Relaxed structures: P63/mmc Cr2AlC(10-10) on R-3m RbTmO2(10-14)

3 cells of Cr2AlC(10-10) on 4 of RbTmO2(10-14), with [1-210] along [3-2-1-1]; the film is strained by −1.4% and −2.2% in the plane and +1.7% along its normal. The learned potential PET-MAD placed the film on the substrate, for up to three pairs of terminations. DFT then relaxed up to 6 Å on each side of the interface, with the rest of the substrate held and the rest of the film rigid, and the same atoms of each slab alone.

The interface (30 Al, 30 C, 60 Cr, 64 O, 32 Rb and 32 Tm atoms), relaxed in r2SCAN+rVV10:
248
Lattice="3.4033 7.5617 0 -10.2098 7.5617 0 0 0 48" pbc="T T F"
Rb -5.098 4.292 7.307
Rb -1.694 4.292 7.307
Rb 1.709 4.292 7.307
Rb -5.098 11.854 7.307
O -6.809 6.624 7.621
O -3.406 6.624 7.621
O -0.003 6.624 7.621
O -6.809 14.185 7.621
Tm -8.509 8.023 7.897
Tm -5.106 8.023 7.897
Tm -1.703 8.023 7.897
Tm 1.7 8.023 7.897
O -0.001 2.032 8.005
O -6.808 9.594 8.005
O -3.405 9.594 8.005
O -0.001 9.594 8.005
O -8.509 8.194 10.081
O -5.105 8.194 10.081
O -1.702 8.194 10.081
O 1.701 8.194 10.081
Tm 0 2.183 10.289
Rb -6.804 5.848 10.29
Rb -3.401 5.848 10.29
Rb 0.003 5.848 10.29
Tm -6.807 9.745 10.289
Tm -3.404 9.745 10.289
Tm -0.001 9.745 10.289
Rb -6.804 13.409 10.29
O -1.703 3.636 10.577
O -8.509 11.197 10.577
O -5.106 11.197 10.577
O -1.703 11.197 10.577
O 0 2.214 12.643
O -6.806 9.775 12.643
O -3.403 9.776 12.643
O 0 9.776 12.643
Tm -1.702 3.684 12.899
Rb -8.508 7.465 12.899
Rb -5.105 7.465 12.899
Rb -1.702 7.465 12.899
Rb 1.702 7.465 12.899
Tm -8.508 11.246 12.899
Tm -5.105 11.246 12.899
Tm -1.702 11.246 12.899
O -6.806 5.154 13.154
O -3.403 5.154 13.154
O 0 5.154 13.154
O -6.806 12.716 13.154
O -1.702 3.745 15.161
O -8.508 11.307 15.161
O -5.105 11.307 15.161
O -1.702 11.307 15.161
Rb 0 1.435 15.417
Tm -6.806 5.216 15.417
Tm -3.403 5.216 15.417
Tm 0 5.216 15.417
Rb -6.806 8.997 15.417
Rb -3.403 8.997 15.417
Rb 0 8.997 15.417
Tm -6.806 12.777 15.417
O -8.508 6.686 15.672
O -5.105 6.686 15.672
O -1.702 6.686 15.672
O 1.702 6.686 15.672
O -6.806 5.277 17.679
O -3.403 5.277 17.679
O 0 5.277 17.679
O -6.806 12.839 17.679
Rb -1.702 2.967 17.935
Tm -8.508 6.747 17.935
Tm -5.105 6.747 17.935
Tm -1.702 6.747 17.935
Tm 1.702 6.748 17.935
Rb -8.508 10.528 17.935
Rb -5.105 10.528 17.935
Rb -1.702 10.528 17.935
O 0 0.656 18.19
O -6.806 8.218 18.19
O -3.403 8.218 18.19
O 0 8.218 18.19
O -8.508 6.809 20.197
O -5.105 6.809 20.197
O -1.702 6.809 20.197
O 1.702 6.809 20.197
Tm 0 0.718 20.453
Rb -3.403 4.498 20.453
Rb 0 4.498 20.453
Tm -6.806 8.279 20.453
Tm -3.403 8.279 20.453
Tm 0 8.279 20.453
Rb -6.806 12.06 20.453
Rb -3.403 12.06 20.453
O -1.702 2.188 20.708
O -8.508 9.749 20.708
O -5.105 9.749 20.708
O -1.702 9.749 20.708
O 0.019 0.806 22.687
O -6.847 8.348 22.726
O -3.403 8.372 22.661
O 0.017 8.36 22.705
Tm -1.727 2.266 22.936
Tm -8.512 9.807 22.93
Rb 1.643 6.05 23.013
Tm -5.084 9.745 23.005
Tm -1.706 9.769 22.977
Rb -5.06 6.127 23.125
Rb -1.757 6.189 23.051
Rb -5.04 13.611 23.056
O -3.424 3.734 23.193
O 0.039 3.732 23.209
O -6.82 11.245 23.321
O -3.423 11.275 23.332
O -1.704 2.399 25.126
O -5.081 9.842 25.2
O -1.654 9.868 25.198
Rb -0.11 0.11 25.269
Tm -3.416 3.843 25.35
Tm -0.158 3.919 25.383
O -8.628 9.898 25.514
Tm -6.74 11.16 25.511
Tm -3.291 11.189 25.501
O -1.767 5.263 25.573
O -5.142 5.112 25.664
O 1.876 5.184 25.707
Rb -6.545 7.501 25.997
Rb -0.161 7.765 25.98
O -5.06 12.588 26.32
Rb -3.374 6.951 27.232
Al -8.926 9.926 27.43
Al 2.021 5.13 27.528
Cr -5.265 12.822 28.09
Al -6.825 14.995 28.166
Cr -1.27 2.056 28.711
Cr -0.196 4.508 28.711
Cr -6.745 10.522 28.721
Cr 0.985 7.056 28.823
Cr -7.882 8.004 28.797
C -7.333 6.205 29.127
C -1.86 3.782 29.184
C -0.689 6.268 29.221
C -6.207 8.765 29.203
C 0.464 8.828 29.188
C -5.067 11.268 29.168
Cr -3.684 12.163 30.127
Cr -3.244 2.888 30.159
Al 1.624 3.706 30.177
Cr -2.124 5.407 30.185
Cr -5.927 7.098 30.171
Cr -0.981 7.941 30.178
Cr -4.778 9.623 30.163
Al -7.433 13.68 30.246
Al 0.517 1.273 30.288
Al -4.601 4.989 30.832
Al -2.316 10.056 30.829
Cr -8.384 6.689 30.937
Al -3.457 7.522 30.889
Cr -0.811 3.307 31.004
Cr 0.32 5.822 31.02
Cr 1.47 8.348 31.011
Cr -7.242 9.199 31.006
Cr -6.106 11.69 30.976
C -2.367 2.489 31.798
C -1.242 5.012 31.805
C -6.826 7.496 31.788
C -0.094 7.531 31.798
C -5.673 10.006 31.793
C -4.574 12.545 31.758
Al 1.086 2.486 32.632
Al 2.21 4.97 32.62
Cr -6.454 5.806 32.629
Al 3.353 7.506 32.614
Cr -5.3 8.325 32.648
Cr -0.478 9.216 32.647
Cr -4.166 10.861 32.639
Cr -2.755 4.174 32.654
Cr -1.615 6.699 32.656
Cr -1.362 2.039 33.434
Cr -0.233 4.564 33.438
Al -4.032 6.248 33.433
Cr 0.913 7.078 33.431
Cr -7.818 7.943 33.425
Al -2.891 8.781 33.435
Cr -6.677 10.459 33.428
Al -1.758 11.296 33.435
Cr -5.547 12.98 33.428
C -1.756 3.73 34.272
C -7.427 6.252 34.27
C -0.622 6.251 34.272
C -6.293 8.773 34.27
C 0.513 8.771 34.272
C -5.158 11.293 34.27
Al 0.516 1.213 35.056
Cr -3.291 2.901 35.09
Al 1.65 3.734 35.056
Cr -2.156 5.422 35.09
Al 2.784 6.254 35.056
Cr -5.893 7.083 35.089
Cr -1.022 7.942 35.09
Cr -4.758 9.603 35.089
Cr -3.624 12.124 35.089
Cr -0.755 3.284 35.873
Al -4.587 4.994 35.905
Cr 0.379 5.805 35.873
Cr -8.428 6.7 35.869
Al -3.452 7.514 35.905
Cr 1.514 8.325 35.873
Cr -7.294 9.221 35.869
Al -2.318 10.035 35.905
Cr -6.159 11.741 35.869
C -2.283 2.454 36.714
C -1.148 4.974 36.714
C -6.9 7.531 36.714
C -0.014 7.495 36.714
C -5.765 10.052 36.714
C -4.631 12.572 36.714
Cr -6.493 5.836 37.547
Cr -5.359 8.357 37.547
Cr -4.224 10.877 37.547
Al 1.082 2.475 37.609
Cr -2.683 4.149 37.556
Al 2.217 4.995 37.609
Cr -1.548 6.669 37.556
Al 3.351 7.516 37.609
Cr -0.414 9.19 37.556
Cr -1.372 2.045 38.319
Cr -0.238 4.566 38.319
Al -4.015 6.253 38.294
Cr 0.896 7.086 38.319
Cr -7.806 7.942 38.322
Al -2.881 8.774 38.294
Cr -6.671 10.462 38.322
Al -1.746 11.294 38.294
Cr -5.537 12.983 38.322
C -1.645 3.68 39.296
C -0.51 6.2 39.296
C -7.527 6.303 39.293
C 0.624 8.721 39.296
C -6.392 8.823 39.293
C -5.258 11.344 39.293
Cr -3.313 2.913 39.756
Cr -2.179 5.434 39.756
Cr -5.857 7.069 39.751
Cr -1.045 7.955 39.756
Cr -4.723 9.589 39.751
Cr -3.588 12.11 39.751
Al -4.588 4.995 40.68
Al -3.453 7.516 40.68
Al -2.319 10.036 40.68

The strained slab of P63/mmc Cr2AlC(10-10) alone (30 Al, 30 C and 60 Cr atoms), relaxed in r2SCAN+rVV10:
120
Lattice="3.4033 7.5617 0 -10.2098 7.5617 0 0 0 25.92" pbc="T T F"
Al 1.071 2.503 6.424
Al 2.206 5.024 6.424
Al 3.34 7.545 6.424
Cr -1.319 2.053 7.421
Cr -0.185 4.573 7.421
Cr 0.949 7.094 7.421
Cr -7.882 7.995 7.421
Cr -6.748 10.516 7.421
Cr -5.613 13.037 7.421
C -1.843 3.801 7.893
C -7.358 6.247 7.892
C -0.709 6.322 7.893
C -6.224 8.768 7.892
C 0.426 8.842 7.893
C -5.089 11.288 7.892
Al 0.504 1.243 8.903
Cr -3.255 2.918 8.867
Al 1.639 3.764 8.903
Cr -2.12 5.438 8.867
Al 2.773 6.284 8.903
Cr -5.946 7.13 8.866
Cr -0.986 7.959 8.867
Cr -4.811 9.651 8.866
Cr -3.677 12.171 8.866
Al -4.6 5.024 9.546
Al -3.466 7.544 9.546
Al -2.331 10.065 9.546
Cr -0.812 3.338 9.688
Cr 0.322 5.859 9.687
Cr -8.389 6.71 9.687
Cr 1.457 8.379 9.687
Cr -7.254 9.23 9.687
Cr -6.12 11.751 9.687
C -2.371 2.521 10.493
C -1.236 5.042 10.493
C -6.829 7.527 10.492
C -0.102 7.562 10.493
C -5.695 10.047 10.492
C -4.561 12.568 10.492
Al 1.071 2.504 11.304
Cr -2.756 4.207 11.347
Al 2.206 5.024 11.304
Cr -6.444 5.841 11.345
Cr -1.621 6.728 11.347
Al 3.34 7.545 11.304
Cr -5.31 8.361 11.345
Cr -0.487 9.248 11.347
Cr -4.175 10.882 11.345
Cr -1.371 2.073 12.131
Cr -0.236 4.593 12.131
Al -4.033 6.285 12.133
Cr 0.898 7.114 12.131
Cr -7.83 7.975 12.129
Al -2.899 8.805 12.133
Cr -6.696 10.496 12.129
Al -1.764 11.326 12.133
Cr -5.561 13.016 12.129
C -1.765 3.763 12.969
C -7.436 6.285 12.967
C -0.631 6.283 12.969
C -6.302 8.806 12.967
C 0.503 8.804 12.969
C -5.167 11.326 12.967
Al 0.506 1.246 13.754
Cr -3.3 2.934 13.788
Al 1.641 3.766 13.754
Cr -2.165 5.455 13.788
Al 2.775 6.287 13.754
Cr -5.902 7.115 13.786
Cr -1.031 7.975 13.788
Cr -4.767 9.636 13.786
Cr -3.633 12.156 13.786
Cr -0.764 3.317 14.57
Al -4.596 5.026 14.602
Cr 0.37 5.837 14.57
Cr -8.437 6.733 14.566
Al -3.461 7.547 14.602
Cr 1.505 8.358 14.57
Cr -7.303 9.253 14.566
Al -2.327 10.067 14.602
Cr -6.168 11.774 14.566
C -2.292 2.486 15.411
C -1.158 5.007 15.411
C -0.023 7.527 15.411
C -6.909 7.564 15.411
C -5.774 10.085 15.411
C -4.64 12.605 15.411
Cr -6.502 5.869 16.244
Cr -5.368 8.389 16.244
Cr -4.233 10.91 16.244
Al 1.073 2.507 16.306
Cr -2.692 4.182 16.253
Al 2.208 5.028 16.306
Cr -1.557 6.702 16.253
Al 3.342 7.549 16.306
Cr -0.423 9.223 16.253
Cr -1.382 2.078 17.016
Cr -0.247 4.598 17.016
Al -4.024 6.286 16.991
Cr 0.887 7.119 17.016
Cr -7.815 7.974 17.019
Al -2.89 8.807 16.991
Cr -6.681 10.495 17.019
Al -1.755 11.327 16.991
Cr -5.546 13.015 17.019
C -1.654 3.712 17.993
C -0.519 6.233 17.993
C -7.536 6.335 17.99
C 0.615 8.753 17.993
C -6.401 8.856 17.99
C -5.267 11.377 17.99
Cr -5.866 7.101 18.448
Cr -4.732 9.622 18.448
Cr -3.597 12.142 18.448
Cr -3.322 2.946 18.453
Cr -2.188 5.467 18.453
Cr -1.054 7.987 18.453
Al -4.597 5.028 19.377
Al -3.462 7.548 19.377
Al -2.328 10.069 19.377
